Hexagonal Lu2GaP3 from first principles

This crystal was modelled from Sc2GaP3 (P-6m2; itself a randomly generated crystal) by replacing Sc by Lu.

We optimised the atoms and lattice with plane-wave LDA, keeping the symmetry. For comparison we relaxed it with the machine-learned potential PET-OMat-S and r2SCAN.

Computing times, on virtual CPUs of a shared Intel Xeon (Granite Rapids) server
Method | k-points | One run
LDA | 12×12×4 | 73 s on 1 CPU
r2SCAN | 12×12×4 | 2.3 min on 1 CPU
PET-OMat-S | n/a | under 1 s on 1 CPU
One run is the wall time to compute the 6-atom cell from scratch, at fixed geometry with those k-points, plus any analysis of its bands, orbitals and charges, which differs between methods.

A machine-learned potential finds that this structure, once disturbed, distorts and gains at least 111 meV per atom. The density of states is a broadened average over interpolated bands, and can be 20% or more from the value at the Fermi level itself. The orbitals' densities at the program's own Fermi level add up to more than the LDA density of states. Two such values in three are over 10% too low, and some by half. The formation energy's elemental references include orthorhombic P.

Hexagonal, P-6m2 (No. 187), with a = 3.725 Å, c = 9.431 Å
P 2h (1/3, 2/3, 0.344), 1a (0, 0, 0)
Lu 2i (2/3, 1/3, 0.177)
Ga 1f (2/3, 1/3, 1/2)

Method | Formation energy (eV/atom) | Volume per atom (Å³) | Density of states at E_F (states/eV per atom)
LDA | −0.890 | 18.89 | 0.25
PET-OMat-S | −0.856 | 20.33 | n/a
r2SCAN | −0.975 | 20.10 | 0.21

It has no band gap in LDA, and the states at the Fermi level are mainly P p and Lu d.

At 0 K, LDA finds it unstable against strain.